Relaxed crystal structures

HgIn4Te2Se (Cm), relaxed in r2SCAN+rVV10:
{"group": "Cm", "cell": {"a": 8.997, "b": 9.109, "c": 6.597, "beta": 95.91}, "sites": [["Hg", "2a", 0, 0, 0], ["In", "2a", 0.5168, 0, -0.2212], ["In", "4b", 0.3031, 0.2394, 0.3118], ["In", "2a", 0.2997, 0, 0.0464], ["Se", "2a", 0.7232, 0, 0.1254], ["Te", "4b", 0.5736, 0.2752, 0.5931]]}

Tb3GaTe2 (Immm), relaxed in r2SCAN+rVV10:
{"group": "Immm", "cell": {"a": 4.204, "b": 6.066, "c": 13.176}, "sites": [["Tb", "2a", 0, 0, 0], ["Tb", "4i", 0, 0, 0.3485], ["Ga", "2d", 0.5, 0, 0.5], ["Te", "4j", 0.5, 0, 0.173]]}

Tb3GaTe2 (C2/m), relaxed in r2SCAN+rVV10:
{"group": "C2/m", "cell": {"a": 7.414, "b": 12.834, "c": 7.519, "beta": 109.15}, "sites": [["Ga", "4g", 0, 0.1682, 0], ["Te", "2b", 0, 0.5, 0], ["Te", "2c", 0, 0, 0.5], ["Te", "4h", 0, 0.6599, 0.5], ["Tb", "4i", 0.2248, 0, 0.2254], ["Tb", "8j", 0.2518, 0.3253, 0.2303]]}
